Relaxed structures: Fm-3m NaCl(100) on I-4 Cu2ZnSnS4(001)

4 cells of NaCl(100) on 2 of Cu2ZnSnS4(001), with [01-1] along [110]; the film is strained by −2.8% and −2.8% in the plane and +1.3% along its normal. The learned potential PET-MAD placed the film on the substrate, for up to three pairs of terminations. DFT then relaxed up to 6 Å on each side of the interface, with the rest of the substrate held and the rest of the film rigid, and the same atoms of each slab alone.

The interface (28 Cl, 20 Cu, 28 Na, 40 S, 10 Sn and 10 Zn atoms), relaxed in r2SCAN+rVV10:
136
Lattice="5.3958 5.3958 0 -5.3958 5.3958 0 0 0 60.48" pbc="T T F"
Sn -2.011 4.812 7.637
Cu -0.123 2.827 8.556
S 1.45 4.235 8.755
S 3.944 6.588 8.756
S -1.204 6.821 8.838
S -4.053 4.078 8.856
Zn 2.673 2.724 9.927
Cu 0.039 0.102 10.027
Zn 2.616 7.963 10.011
Cu -0.026 5.345 10.089
S -1.45 4.073 11.442
S 4.023 4.155 11.372
S -3.949 6.685 11.427
S 1.371 6.588 11.462
Sn 0.007 2.693 12.769
Cu -2.689 5.389 12.811
Cu 2.738 5.356 12.805
Sn -0.009 8.102 12.752
S -3.968 4.091 14.203
S 1.427 4.091 14.203
S -1.427 6.701 14.203
S 3.968 6.701 14.203
Zn 0 0 15.503
Cu -2.698 2.698 15.503
Cu 2.698 2.698 15.503
Zn 0 5.396 15.503
S 1.305 1.427 16.802
S -1.305 3.968 16.802
S 1.305 6.823 16.802
S -1.305 9.364 16.802
Cu 0 2.698 18.195
Sn -2.698 5.396 18.195
Sn 2.698 5.396 18.195
Cu 0 8.094 18.195
S -1.27 1.393 19.587
S 1.27 4.003 19.587
S -1.27 6.789 19.587
S 1.27 9.399 19.587
Cu 0 0 20.887
Zn -2.698 2.698 20.887
Zn 2.698 2.698 20.887
Cu 0 5.396 20.887
S -1.393 4.125 22.187
S 4.003 4.125 22.187
S -4.003 6.666 22.187
S 1.393 6.666 22.187
Sn 0 2.698 23.579
Cu -2.698 5.396 23.579
Cu 2.698 5.396 23.579
Sn 0 8.094 23.579
S -3.968 4.091 24.972
S 1.427 4.091 24.972
S -1.427 6.701 24.972
S 3.968 6.701 24.972
Zn 0 0 26.272
Cu -2.698 2.698 26.272
Cu 2.698 2.698 26.272
Zn 0 5.396 26.272
S 1.305 1.427 27.571
S -1.305 3.968 27.571
S 1.305 6.823 27.571
S -1.305 9.364 27.571
Cu 0.025 2.717 28.946
Sn 2.669 5.361 28.973
Sn -2.617 5.481 28.976
Cu -0.141 7.947 28.954
S 1.159 9.465 30.116
S -1.352 1.479 30.281
S 1.29 3.949 30.382
S -1.254 6.763 30.556
Cu -5.345 5.44 31.494
Zn 2.431 8.311 31.54
Cu 0.128 5.348 31.812
Zn 2.678 2.819 31.909
S -1.304 3.813 32.961
S 1.478 6.769 32.997
S 1.274 1.313 33.071
S -1.137 9.456 33.064
Sn 3.958 6.548 33.297
Cu -3.118 4.843 33.583
Cl -1.288 1.312 35.933
Cl -3.907 4.1 35.858
Na -1.172 4.087 35.93
Na 1.32 6.768 35.866
Na -1.255 9.326 35.901
Cl 1.468 4.095 36.002
Cl -1.289 6.713 36.02
Na -3.914 6.842 35.952
Na -3.942 4.069 38.743
Na 1.453 4.074 38.747
Cl 1.449 6.778 38.741
Cl -1.236 9.458 38.747
Na -1.268 1.348 38.847
Cl -1.254 4.033 38.756
Na -1.261 6.746 38.765
Cl -3.976 6.759 38.761
Cl -1.255 1.361 41.579
Cl -3.953 4.058 41.579
Na -1.255 4.058 41.579
Cl 1.443 4.058 41.579
Na -3.953 6.756 41.579
Cl -1.255 6.756 41.579
Na 1.443 6.756 41.579
Na -1.255 9.454 41.579
Na -1.255 1.361 44.391
Na -3.953 4.058 44.391
Cl -1.255 4.058 44.391
Na 1.443 4.058 44.391
Cl -3.953 6.756 44.391
Na -1.255 6.756 44.391
Cl 1.443 6.756 44.391
Cl -1.255 9.454 44.391
Cl -1.255 1.361 47.203
Cl -3.953 4.058 47.203
Na -1.255 4.058 47.203
Cl 1.443 4.058 47.203
Na -3.953 6.756 47.203
Cl -1.255 6.756 47.203
Na 1.443 6.756 47.203
Na -1.255 9.454 47.203
Na -1.244 1.367 50.031
Na -3.942 4.065 50.031
Cl -1.248 4.061 50
Na 1.454 4.065 50.031
Cl -3.946 6.759 50
Na -1.244 6.763 50.031
Cl 1.449 6.759 50
Cl -1.248 9.457 50
Na -1.25 4.061 52.766
Na -3.948 6.759 52.766
Na 1.448 6.759 52.766
Na -1.25 9.457 52.766
Cl -1.25 1.362 52.882
Cl -3.947 4.06 52.882
Cl 1.448 4.06 52.882
Cl -1.25 6.758 52.882

The strained slab of Fm-3m NaCl(100) alone (28 Cl and 28 Na atoms), relaxed in r2SCAN+rVV10:
56
Lattice="5.3958 5.3958 0 -5.3958 5.3958 0 0 0 30.24" pbc="T T F"
Cl -1.262 1.359 6.635
Cl -3.96 4.058 6.633
Cl 1.436 4.056 6.632
Cl -1.263 6.754 6.636
Na -1.261 4.056 6.753
Na -3.96 6.755 6.758
Na 1.437 6.755 6.753
Na -1.262 9.454 6.751
Na -1.26 1.357 9.477
Na -3.96 4.054 9.469
Cl -1.262 4.052 9.507
Na 1.435 4.052 9.467
Cl -3.96 6.75 9.512
Na -1.263 6.751 9.473
Cl 1.435 6.751 9.509
Cl -1.263 9.449 9.509
Cl -1.265 1.355 12.305
Cl -3.963 4.052 12.305
Na -1.265 4.052 12.305
Cl 1.433 4.052 12.305
Na -3.963 6.75 12.305
Cl -1.265 6.75 12.305
Na 1.433 6.75 12.305
Na -1.265 9.448 12.305
Na -1.265 1.355 15.117
Na -3.963 4.052 15.117
Cl -1.265 4.052 15.117
Na 1.433 4.052 15.117
Cl -3.963 6.75 15.117
Na -1.265 6.75 15.117
Cl 1.433 6.75 15.117
Cl -1.265 9.448 15.117
Cl -1.265 1.355 17.928
Cl -3.963 4.052 17.928
Na -1.265 4.052 17.928
Cl 1.433 4.052 17.928
Na -3.963 6.75 17.928
Cl -1.265 6.75 17.928
Na 1.433 6.75 17.928
Na -1.265 9.448 17.928
Cl -1.259 4.055 20.725
Cl -3.957 6.753 20.725
Cl 1.439 6.753 20.725
Cl -1.259 9.451 20.725
Na -1.254 1.361 20.756
Na -3.952 4.059 20.756
Na 1.444 4.059 20.756
Na -1.254 6.757 20.756
Na -1.26 4.055 23.491
Na -3.958 6.753 23.491
Na 1.438 6.753 23.491
Na -1.26 9.451 23.491
Cl -1.26 1.356 23.608
Cl -3.958 4.054 23.608
Cl 1.438 4.054 23.608
Cl -1.26 6.752 23.608

The interface (28 Cl, 20 Cu, 28 Na, 40 S, 10 Sn and 10 Zn atoms), relaxed in r2SCAN+rVV10:
136
Lattice="5.3958 5.3958 0 -5.3958 5.3958 0 0 0 60.48" pbc="T T F"
Cu 2.668 2.717 7.795
Zn 0.033 10.752 7.967
S 1.276 6.786 8.35
S -1.291 3.991 8.354
S 1.306 1.464 8.75
S -1.312 9.31 8.746
Sn -2.445 5.202 9.942
Sn 2.458 5.595 9.932
Cu -0.228 2.874 9.967
Cu 0.237 7.917 9.964
S -1.304 1.371 11.338
S 1.247 4.002 11.336
S -1.238 6.794 11.342
S 1.303 9.428 11.334
Zn -2.701 2.701 12.644
Zn 2.698 2.699 12.616
Cu 5.391 5.397 12.627
Cu 0.001 5.392 12.659
S -1.393 4.125 13.935
S 4.003 4.125 13.935
S -4.003 6.666 13.935
S 1.393 6.666 13.935
Sn 0 2.698 15.327
Cu -2.698 5.396 15.327
Cu 2.698 5.396 15.327
Sn 0 8.094 15.327
S -3.968 4.091 16.72
S 1.427 4.091 16.72
S -1.427 6.701 16.72
S 3.968 6.701 16.72
Zn 0 0 18.019
Cu -2.698 2.698 18.019
Cu 2.698 2.698 18.019
Zn 0 5.396 18.019
S 1.305 1.427 19.319
S -1.305 3.968 19.319
S 1.305 6.823 19.319
S -1.305 9.364 19.319
Cu 0 2.698 20.712
Sn -2.698 5.396 20.712
Sn 2.698 5.396 20.712
Cu 0 8.094 20.712
S -1.27 1.393 22.104
S 1.27 4.003 22.104
S -1.27 6.789 22.104
S 1.27 9.399 22.104
Cu 0 0 23.404
Zn -2.698 2.698 23.404
Zn 2.698 2.698 23.404
Cu 0 5.396 23.404
S -1.393 4.125 24.704
S 4.003 4.125 24.704
S -4.003 6.666 24.704
S 1.393 6.666 24.704
Sn 0 2.698 26.096
Cu -2.698 5.396 26.096
Cu 2.698 5.396 26.096
Sn 0 8.094 26.096
S -3.968 4.091 27.488
S 1.427 4.091 27.488
S -1.427 6.701 27.488
S 3.968 6.701 27.488
Zn 0.001 0.002 28.777
Cu -2.697 2.699 28.784
Cu 2.699 2.699 28.787
Zn 0.001 5.397 28.811
S 1.238 1.487 30.066
S -1.37 4.007 30.102
S 1.369 6.79 30.103
S -1.241 9.312 30.064
Cu -0.036 2.799 31.508
Sn 2.774 5.321 31.487
Sn -2.773 5.48 31.485
Cu 0.037 8.005 31.504
S -1.17 1.313 32.893
S 1.463 3.856 32.887
Cu 0 5.395 32.94
S -1.457 6.94 32.885
S 1.16 9.499 32.889
Zn 2.685 8.097 33.663
Cl -1.459 3.939 35.574
Cl 1.442 6.881 35.572
Na 1.369 4.066 35.699
Na -1.39 6.755 35.697
Cl 1.364 1.418 35.926
Na -4.181 4.217 35.885
Na 4.164 6.606 35.891
Cl -1.382 9.405 35.926
Na 1.357 1.394 38.637
Na -1.374 4.045 38.598
Na 4.013 4.036 38.636
Cl -4.056 4.067 38.633
Cl 1.304 4.104 38.568
Cl -1.329 6.723 38.568
Na 1.348 6.782 38.604
Cl 4.03 6.759 38.635
Na -1.363 1.366 41.427
Cl 1.335 1.366 41.427
Na -4.061 4.064 41.427
Cl -1.363 4.064 41.427
Na 1.335 4.064 41.427
Cl 4.033 4.064 41.427
Na -1.363 6.761 41.427
Cl 1.335 6.761 41.427
Cl -1.363 1.366 44.239
Na 1.335 1.366 44.239
Cl -4.061 4.064 44.239
Na -1.363 4.064 44.239
Cl 1.335 4.064 44.239
Na 4.033 4.064 44.239
Cl -1.363 6.761 44.239
Na 1.335 6.761 44.239
Na -1.363 1.366 47.05
Cl 1.335 1.366 47.05
Na -4.061 4.064 47.05
Cl -1.363 4.064 47.05
Na 1.335 4.064 47.05
Cl 4.033 4.064 47.05
Na -1.363 6.761 47.05
Cl 1.335 6.761 47.05
Cl -1.357 1.368 49.848
Cl -4.054 4.066 49.848
Cl 1.341 4.066 49.848
Cl -1.356 6.764 49.848
Na 1.346 1.372 49.879
Na -1.352 4.07 49.879
Na 4.044 4.07 49.879
Na 1.346 6.768 49.879
Na -1.358 1.369 52.613
Na -4.056 4.066 52.613
Na 1.34 4.066 52.613
Na -1.358 6.764 52.613
Cl 1.34 1.367 52.73
Cl -1.358 4.065 52.73
Cl 4.038 4.065 52.73
Cl 1.34 6.763 52.73
